Relaxed point defects in InAl3N4 (Pmn21)

Each is one defect in a periodic cell, named by the atoms that it adds and removes. Nearby atoms may have rearranged, and its site needn't be the most stable one. Unless it was free, the lattice is the bulk crystal's, which may come from another functional.

One interstitial H atom (Al12HIn4N16, net moment 0.9 μB), relaxed in r2SCAN with the lattice free:
33
Lattice="0 5.5577 -5.2736 6.4309 -0.0008 -5.2745 12.8618 -11.1188 -10.5508" pbc="T T T"
H 16.066 -4.66 -16.919
N 17.522 -7.435 -16.547
Al 17.715 -9.194 -15.891
Al 16.066 -6.589 -15.719
Al 14.415 -3.635 -15.709
N 11.457 -3.556 -14.016
In 16.066 -10.185 -13.622
N 12.842 -6.404 -13.613
Al 14.431 -7.44 -13.177
Al 12.814 -4.54 -13.172
Al 11.27 -1.881 -13.176
N 12.891 -9.974 -11.265
N 8.137 -1.947 -11.273
N 11.133 -1.947 -11.273
N 9.635 -4.658 -10.595
Al 9.635 -1.038 -10.607
Al 7.986 1.924 -10.615
In 12.847 -6.44 -10.538
In 6.423 4.677 -10.537
Al 11.286 -3.634 -10.435
N 9.635 -6.708 -8.55
N 7.867 -3.597 -8.544
N 4.973 1.961 -8.543
N 6.428 -0.845 -8.338
In 9.635 -4.636 -7.923
Al 8.036 -1.829 -7.9
Al 6.456 1.019 -7.897
Al 4.803 3.729 -7.899
N 6.379 -4.415 -5.99
N 1.748 3.684 -5.997
N 3.204 0.891 -5.681
N 1.382 2.004 -3.466
N 3.204 -1.205 -3.45
